Relaxed structures from a DFT study of randomly placed Cu vacancies in CuAl (C2/m); 12.0 per 100 lattice sites, or 24% of the Cu sites

They can include metastable forms, forms that only their symmetry keeps from distorting, and reference structures, such as a clean host or a free molecule. Many lattices were held, and may come from another functional. Learned potentials proposed many of the starting structures, and made any amorphous part.

A periodic cell (100 Al and 76 Cu atoms), relaxed in PBEsol with the lattice free:
176
Lattice="-1.7416 5.9501 10.8309 3.8545 11.9587 -5.4222 -14.0359 2.0014 -5.5616" pbc="T T T"
Al -10.131 9.955 -8.612
Al -10.133 13.956 -8.467
Al -8.185 11.951 -8.022
Cu -10.324 8.017 -6.872
Cu -11.881 6.043 -6.81
Cu -4.295 9.912 -6.766
Cu -10.241 12.011 -6.764
Cu -4.211 13.963 -6.782
Cu -10.299 15.908 -6.797
Cu -5.89 11.978 -6.74
Al -9.489 5.992 -5.62
Al -9.553 9.975 -5.632
Al -12.631 3.976 -5.534
Cu -8.067 7.971 -5.535
Al -12.479 8.331 -5.456
Cu -2.127 9.79 -5.487
Al -3.492 11.892 -5.511
Cu -8.036 12.03 -5.531
Al -6.641 9.977 -5.409
Al -0.689 11.944 -5.394
Al -9.541 14.053 -5.402
Al -6.49 14.137 -5.363
Al -3.517 7.71 -5.342
Cu -11.855 1.949 -4.254
Cu -10.252 3.975 -4.315
Cu -11.864 6.024 -4.286
Cu -10.211 7.966 -4.266
Cu -10.229 11.965 -4.263
Cu -5.858 7.951 -4.202
Cu -5.801 11.936 -4.164
Cu -4.237 13.903 -4.232
Cu -4.302 9.864 -4.144
Cu 0.017 9.897 -4.138
Cu 1.628 11.913 -4.141
Al -7.772 15.911 -3.195
Al -1.751 6.149 -3.098
Al -7.972 11.986 -3.072
Al -2.031 14.023 -3.09
Al -8.041 3.977 -2.951
Al -7.942 7.936 -3.017
Al -2.096 9.659 -2.947
Al -10.449 14.003 -2.851
Al -4.334 15.96 -2.911
Al -9.97 17.852 -2.892
Al -3.944 4.442 -2.828
Al -9.821 9.948 -2.834
Al -10.022 2.09 -2.704
Al -5.866 2.076 -2.672
Al -10.048 5.873 -2.748
Al 1.639 6.017 -2.661
Al 1.822 13.915 -2.657
Al -12.05 3.977 -2.618
Al -6.102 5.904 -2.571
Al -4.131 7.636 -2.586
Al -12.034 8.065 -2.649
Al 1.895 9.902 -2.619
Al -12.04 11.664 -2.649
Al -3.76 11.764 -2.604
Al -6.03 13.838 -2.519
Al -0.328 11.883 -2.424
Al -11.974 16.14 -2.321
Al -6.056 9.992 -2.241
Al 0.125 8.091 -1.767
Cu -9.647 15.889 -1.482
Cu -9.778 7.946 -1.384
Cu -9.809 11.994 -1.442
Cu -8.215 13.891 -1.432
Cu -3.806 13.872 -1.366
Cu -2.242 15.921 -1.427
Cu -8.118 17.872 -1.417
Cu -2.148 4.098 -1.332
Cu -8.143 6.021 -1.344
Cu -2.251 7.942 -1.227
Cu 2.153 11.911 -1.169
Al -7.264 8.22 -0.311
Al -7.452 11.577 -0.339
Al -1.473 13.817 -0.286
Cu -5.896 2.014 -0.169
Cu -11.91 3.979 -0.19
Al -4.475 4.05 -0.178
Al -13.371 5.909 -0.152
Cu -11.944 7.951 -0.155
Al -13.403 10.068 -0.196
Al -1.621 10.061 -0.173
Cu -11.953 12.093 -0.185
Al -7.362 15.85 -0.153
Al -1.44 1.993 -0.098
Al -7.299 4.07 -0.128
Al -1.196 6.111 -0.069
Al -10.53 9.998 -0.144
Cu -5.97 13.707 -0.069
Cu -5.936 17.883 -0.089
Cu -11.912 19.801 -0.138
Cu 0.029 4.033 -0.007
Al -10.393 5.801 0.006
Cu 0.018 11.854 0.011
Al -4.504 15.851 -0.049
Cu -0.083 15.863 0.015
Al -10.484 17.632 0.037
Al -4.427 8.662 0.056
Al -4.486 11.571 0.063
Al -10.585 14.24 0.077
Al 1.459 9.763 0.151
Al 1.494 13.796 0.317
Cu -3.726 6.098 1.005
Cu -8.122 6.066 1.103
Cu -14.118 7.964 1.092
Cu -9.733 8.005 1.104
Cu -9.767 11.98 1.081
Cu -8.147 13.87 1.102
Cu -3.771 2.007 1.169
Cu -2.195 4.017 1.153
Cu -2.178 8.008 1.211
Cu -3.794 13.803 1.169
Cu -8.111 17.917 1.15
Cu -2.134 11.976 1.274
Al -5.892 5.798 2.057
Al 0.1 7.926 2.151
Al -11.846 7.992 2.328
Al -5.547 10.015 2.305
Al -11.929 11.974 2.261
Al -7.662 8.131 2.38
Al -7.761 11.751 2.354
Al 0.455 11.97 2.429
Al -5.872 13.957 2.401
Al -5.844 17.899 2.423
Al 0.048 3.945 2.491
Al -13.865 10.008 2.51
Al -1.831 14.068 2.514
Al -8.023 15.897 2.548
Al 0.067 15.984 2.488
Al -1.918 5.968 2.649
Al -2.291 9.952 2.632
Al -9.805 9.967 2.704
Al -9.929 13.87 2.804
Al -3.874 15.877 2.763
Al -3.941 4.016 2.907
Al -9.858 6.153 2.851
Al -4.002 7.775 2.888
Al -3.868 12.147 3.205
Cu -1.576 11.943 3.939
Cu -7.584 5.977 3.986
Cu -13.611 7.915 4.028
Cu -7.574 9.945 4.036
Cu -11.973 9.955 3.957
Cu -0.131 9.979 4.04
Cu -6.082 11.943 4.009
Cu -7.664 13.899 4.044
Cu -0.073 5.969 4.134
Cu -6.024 8.01 4.137
Cu -1.672 8.004 4.108
Cu -1.715 3.936 4.226
Cu -0.133 13.916 4.216
Cu -1.713 15.911 4.157
Cu -0.101 17.886 4.157
Al -11.222 7.934 5.217
Al -8.332 7.941 5.336
Cu -9.801 9.935 5.277
Al -5.367 5.963 5.378
Al -2.534 5.988 5.421
Cu -3.883 8.074 5.396
Al -5.268 10.113 5.397
Al -8.345 11.918 5.364
Al 0.765 15.781 5.44
Al -2.376 10.208 5.542
Al 0.522 11.912 5.514
Al -2.46 13.622 5.564
Cu -7.63 5.923 6.595
Cu -7.611 9.932 6.599
Cu -1.709 3.982 6.722
Cu -1.763 7.989 6.669
Cu -0.198 13.896 6.768
Al -3.996 8.018 7.945
Al -5.811 5.999 8.084
Al -1.804 9.878 8.258
Al -1.858 6.028 8.358

A periodic cell (100 Al and 76 Cu atoms), relaxed in PBEsol with the lattice free:
176
Lattice="9.6739 -5.9561 -5.2057 -3.8011 -12.0575 5.4135 -10.2214 -1.971 -11.0272" pbc="T T T"
Al -0.431 -7.804 -14.051
Al -2.493 -9.961 -13.708
Al -4.43 -7.897 -13.354
Cu -2.131 -7.977 -12.166
Cu -0.634 -10.083 -12.109
Cu -0.547 -5.931 -12.141
Cu -6.527 -3.927 -12.119
Al -5.739 -14.147 -11.212
Cu -4.316 -16.088 -11.061
Al -5.727 -9.997 -10.993
Al 0.257 -8.01 -11.035
Al -8.921 -3.865 -10.952
Al -2.925 -10.093 -10.909
Cu -4.286 -7.944 -10.881
Al -5.774 -5.957 -10.9
Al 0.369 -12.18 -10.789
Cu 1.668 -10.052 -10.834
Cu 1.669 -5.998 -10.811
Al -2.779 -5.84 -10.753
Al -2.774 -14.278 -10.659
Cu -4.43 -12.11 -10.633
Al -8.78 -7.841 -10.631
Al 3.148 -7.885 -10.546
Cu -2.039 -12.121 -9.8
Cu -6.435 -15.956 -9.657
Cu -8.032 -13.978 -9.683
Cu -0.53 -10.051 -9.64
Cu -8.06 -9.943 -9.603
Cu -6.461 -8.025 -9.591
Cu -2.157 -8.006 -9.6
Cu -0.473 -5.98 -9.558
Cu -6.361 -3.915 -9.597
Al -4.048 -15.993 -8.597
Al -5.982 -13.748 -8.456
Al -10.247 -9.972 -8.528
Al -10.095 -6.105 -8.455
Al -3.97 -3.933 -8.513
Al 1.698 -10.104 -8.351
Al 2.014 -5.977 -8.362
Al -6.062 -10.157 -8.31
Al -4.332 -7.981 -8.298
Al -6.203 -17.982 -8.233
Al -3.914 -12 -8.232
Al -0.187 -8.015 -8.2
Al -6.486 -6.017 -8.21
Al 0.126 -15.987 -8.054
Al -0.412 -12.05 -8.072
Al -8.121 -11.992 -8.095
Al 5.081 -5.959 -8.084
Al -8.269 -3.882 -8.112
Al -0.503 -3.896 -8.136
Al -8.272 -15.895 -8.032
Al -2.104 -14.179 -7.949
Al -2.246 -9.855 -7.869
Al -2.3 -6.078 -7.94
Al -2.161 -17.753 -7.798
Al 3.618 -8.267 -7.751
Al -8.044 -8.179 -7.553
Cu -5.928 -15.933 -6.896
Cu -5.89 -3.981 -6.86
Cu -10.253 -11.911 -6.813
Cu -10.379 -7.981 -6.837
Cu -4.408 -6.007 -6.778
Cu -0.013 -5.962 -6.811
Cu -4.299 -1.987 -6.756
Cu -4.282 -14.022 -6.735
Cu -5.876 -11.976 -6.668
Cu -4.325 -10.013 -6.694
Cu -0.011 -14.031 -6.623
Cu 1.535 -12.035 -6.646
Cu -0.029 -9.991 -6.629
Cu 1.539 -7.956 -6.582
Cu 5.792 -7.921 -6.642
Cu 1.466 -3.952 -6.586
Cu 7.328 -5.96 -6.536
Al -9.44 -13.952 -5.633
Cu -8.028 -11.91 -5.562
Al -9.449 -9.798 -5.578
Al -3.519 -4.039 -5.616
Cu -8.067 -15.995 -5.545
Al 2.298 -14.113 -5.544
Al -6.562 -9.664 -5.478
Al -3.724 -8.037 -5.512
Al -6.543 -6.319 -5.454
Cu -2.157 -6.056 -5.468
Cu -2.095 -2.065 -5.454
Al -3.593 -16.025 -5.447
Cu 3.732 -11.981 -5.35
Al -12.449 -11.913 -5.44
Al 2.314 -9.997 -5.365
Al 8.031 -8.083 -5.423
Al -0.606 -16.167 -5.328
Al -6.593 -14.06 -5.335
Cu -2.164 -14.003 -5.333
Al -3.595 -11.906 -5.277
Cu -2.156 -9.929 -5.336
Al 5.273 -9.898 -5.251
Cu 3.705 -7.979 -5.283
Al 2.195 -5.954 -5.261
Cu 3.702 -3.936 -5.278
Al -0.761 -11.996 -5.231
Al -0.653 -7.872 -5.19
Al -0.674 -4.136 -5.208
Al 5.149 -6.053 -5.081
Cu -11.727 -14.006 -4.391
Cu -10.163 -11.945 -4.305
Cu -5.804 -4.108 -4.276
Cu -4.329 -13.976 -4.185
Cu -5.913 -11.908 -4.18
Cu -4.225 -6.076 -4.163
Cu -4.252 -2.07 -4.202
Cu 5.923 -11.969 -4.08
Cu 0.002 -9.968 -4.063
Cu 7.552 -5.965 -4.067
Cu 1.584 -15.984 -4.038
Cu 0.018 -14.024 -4.041
Cu 1.576 -12.031 -4.038
Cu 1.596 -7.991 -3.956
Cu 1.58 -3.938 -3.958
Cu 7.486 -10.044 -3.938
Al -8.001 -7.83 -3.547
Al -2.049 -1.652 -3.061
Al 3.807 -16.394 -2.951
Al -8.045 -12.241 -3.029
Al -1.77 -6.156 -3.035
Al 3.842 -11.774 -2.909
Al -4.313 -8.344 -2.901
Al 3.984 -7.977 -2.863
Al -2.283 -13.919 -2.758
Al -2.081 -10.024 -2.812
Al -3.56 -4.035 -2.757
Al 3.862 -3.982 -2.792
Al -10.094 -13.901 -2.655
Al 2.263 -14.015 -2.592
Al -6.649 -9.964 -2.581
Al -6.036 -6.008 -2.603
Al -4.339 -11.356 -2.485
Al 1.79 -9.993 -2.52
Al 1.427 -5.963 -2.545
Al 5.34 -14.017 -2.403
Al -5.912 -13.812 -2.417
Al 7.604 -12.103 -2.372
Al -0.237 -15.769 -2.345
Al -0.437 -3.827 -2.318
Al -0.134 -12.125 -2.184
Al 5.88 -9.912 -2.117
Al -0.129 -8.174 -2.063
Cu -3.815 -6.099 -1.482
Cu -2.361 -8.058 -1.293
Cu 2.008 -16.058 -1.216
Cu -2.341 -11.934 -1.217
Cu 2.042 -3.945 -1.194
Cu 2.107 -11.979 -1.133
Cu 3.691 -10.018 -1.078
Cu 2.136 -7.936 -1.1
Cu 3.641 -5.949 -1.147
Al -7.5 -11.987 -0.192
Cu -5.885 -10.129 -0.241
Al -1.425 -6.03 -0.173
Al 4.432 -15.998 -0.066
Al -4.564 -8.076 -0.114
Al -1.47 -13.91 -0.036
Al -4.498 -12.136 0.047
Al -1.358 -10.009 0.006
Al 1.314 -13.938 0.069
Cu -0.045 -3.982 0.113
Al 1.264 -9.956 0.225
Cu -3.76 -9.994 1.153
Cu -2.23 -8.016 1.233
Cu 2.135 -15.972 1.329
Cu -3.748 -14.095 1.276
Cu -2.28 -11.968 1.357
Al -0.011 -11.909 2.499
Al -1.889 -13.903 2.79
Al -2.053 -9.9 2.89
Al -3.737 -12.075 3.543

A periodic cell (100 Al and 76 Cu atoms), relaxed in PBEsol with the lattice free:
176
Lattice="8.0406 7.914 5.517 7.7007 0.0255 -10.8936 -8.061 11.9348 -5.5787" pbc="T T T"
Al -0.293 11.975 -13.975
Al 3.708 7.958 -13.602
Al 1.827 13.878 -13.589
Al 1.609 9.958 -13.442
Cu 4.011 13.916 -12.256
Cu 3.916 5.997 -12.17
Cu -0.438 10.032 -12.183
Cu 3.842 9.977 -12.231
Cu 5.535 15.864 -12.19
Al 6.124 9.825 -11.366
Al 6.116 2.197 -11.072
Al 6.191 5.819 -11.078
Al 0.297 7.935 -11.115
Cu 1.765 13.895 -10.994
Al 6.333 17.992 -11.014
Cu 1.736 5.968 -10.916
Cu 7.628 7.883 -10.862
Al 3.156 8.009 -10.855
Cu 1.724 10.076 -10.929
Cu -4.215 11.935 -10.943
Al 6.112 13.758 -10.855
Cu 7.681 15.964 -10.902
Cu 7.577 11.816 -10.785
Al 0.129 12.122 -10.842
Al 3.392 12.081 -10.757
Al 3.246 15.762 -10.736
Cu 3.975 6.008 -9.699
Cu 4.066 9.956 -9.718
Cu -0.419 10.051 -9.633
Cu -2.072 11.928 -9.564
Cu 5.517 15.959 -9.642
Cu 3.903 17.899 -9.63
Al 6.265 9.963 -8.61
Al 7.85 3.954 -8.509
Al 1.917 9.955 -8.462
Al 2.082 13.885 -8.492
Al 1.922 6.058 -8.411
Al 7.764 7.812 -8.37
Al -4.246 11.934 -8.351
Al 7.488 12.387 -8.378
Al 7.71 15.648 -8.416
Al 5.877 2.055 -8.288
Al 5.819 5.982 -8.29
Al -0.211 15.644 -8.268
Al -0.134 8.029 -8.219
Al -2.337 13.995 -8.236
Al 5.293 13.979 -8.227
Al 5.832 18.003 -8.198
Al 3.882 4.002 -8.081
Al 11.608 7.893 -8.102
Al 11.82 11.915 -8.059
Al 4.105 11.672 -7.97
Al 9.777 5.846 -7.935
Al 4.047 8.068 -7.918
Al 9.4 9.989 -7.864
Al -0.337 12.286 -7.875
Al 9.768 13.88 -7.926
Al -2.163 9.916 -7.848
Al 3.782 16.156 -7.737
Cu 1.841 11.93 -6.878
Cu 7.73 2.005 -6.817
Cu 1.738 4.03 -6.777
Cu 7.664 5.908 -6.786
Cu 1.783 8.02 -6.796
Cu -4.301 9.93 -6.781
Cu 1.631 15.831 -6.788
Cu 6.057 3.981 -6.718
Cu 0.104 6.048 -6.724
Cu 13.528 7.965 -6.673
Cu 11.875 9.907 -6.692
Cu 0.126 10.087 -6.691
Cu 6.008 15.918 -6.713
Cu 11.961 5.888 -6.604
Al 5.511 9.915 -5.846
Al 8.196 11.941 -5.775
Cu -1.931 13.698 -5.795
Al 5.294 6.161 -5.566
Al 8.258 7.991 -5.623
Al 2.462 17.801 -5.559
Al 5.466 1.875 -5.511
Al 2.468 2.024 -5.47
Cu 3.875 4.052 -5.473
Al 2.523 6.108 -5.48
Al -3.658 7.908 -5.52
Al -0.833 8.13 -5.487
Al 2.522 9.927 -5.46
Al -3.58 11.934 -5.505
Cu 3.939 11.884 -5.529
Al 2.426 13.857 -5.468
Al 5.309 13.912 -5.484
Al 8.325 3.867 -5.387
Cu 9.788 5.891 -5.397
Cu 9.74 9.956 -5.431
Al 11.255 11.906 -5.36
Al -0.568 15.658 -5.439
Al 5.263 17.892 -5.425
Al 11.14 7.923 -5.322
Al 0.002 12.295 -5.098
Cu -4.334 9.934 -4.281
Cu 7.605 9.951 -4.281
Cu 1.653 15.846 -4.25
Cu 1.6 4.015 -4.215
Cu 5.965 4.004 -4.163
Cu 7.604 5.943 -4.22
Cu -0.033 6.029 -4.168
Cu 1.568 7.983 -4.206
Cu 6.014 8.031 -4.228
Cu 13.578 7.993 -4.171
Cu 0.031 9.989 -4.19
Cu 6.043 11.899 -4.245
Cu 7.626 13.904 -4.239
Cu 6.047 15.904 -4.192
Cu 0.044 17.833 -4.25
Cu 11.964 9.927 -4.121
Cu -5.809 11.883 -4.15
Al -2.134 9.811 -3.268
Al -1.819 13.901 -3.271
Al -2.23 5.975 -3.168
Al 3.863 7.948 -3.16
Al 3.84 11.942 -3.07
Al 3.877 15.837 -3.136
Al 3.797 3.99 -2.881
Al 9.835 5.964 -2.896
Al 9.875 9.918 -2.92
Al 1.51 13.737 -2.898
Al -3.969 15.793 -2.867
Al 1.901 9.993 -2.773
Al 7.942 11.938 -2.786
Al 1.932 17.893 -2.79
Al 1.854 5.917 -2.711
Al 7.84 7.946 -2.705
Al -3.761 11.949 -2.734
Al 1.816 2.078 -2.587
Al 5.842 13.887 -2.557
Al -0.364 4.018 -2.474
Al 5.821 5.972 -2.545
Al 5.826 9.975 -2.548
Al -0.116 15.972 -2.523
Al -0.299 7.94 -2.407
Al 11.88 7.991 -2.345
Al -0.339 11.728 -2.334
Cu 3.656 13.873 -1.431
Cu 3.771 5.919 -1.286
Cu 2.16 7.922 -1.29
Cu 3.751 9.961 -1.271
Cu 2.121 15.834 -1.306
Cu 3.737 1.961 -1.214
Cu 8.075 5.868 -1.23
Cu 9.703 7.929 -1.211
Cu 8.113 9.941 -1.203
Cu 2.105 11.923 -1.236
Cu 0.095 3.827 -0.085
Cu 5.894 13.974 -0.104
Al 1.374 18.074 -0.11
Al 1.4 1.678 0.004
Al 4.641 3.804 -0.016
Al 1.412 5.841 -0.001
Cu 5.967 5.89 0.006
Al 4.506 7.929 -0.026
Al 1.36 9.874 0.047
Cu 5.891 9.949 -0.017
Al 7.304 11.962 0.015
Al 7.354 7.927 0.124
Al 4.402 12.046 0.105
Al 1.352 13.867 0.092
Cu 2.277 3.813 1.146
Cu 3.804 5.853 1.212
Cu 2.137 7.857 1.264
Cu 3.688 9.921 1.338
Cu 8.061 9.974 1.347
Cu 2.115 15.896 1.299
Cu 9.649 7.962 1.358
Cu 2.081 11.879 1.376
Al 6.016 6.011 2.548
Al 5.961 9.755 2.488
Al 8.099 7.9 3.365
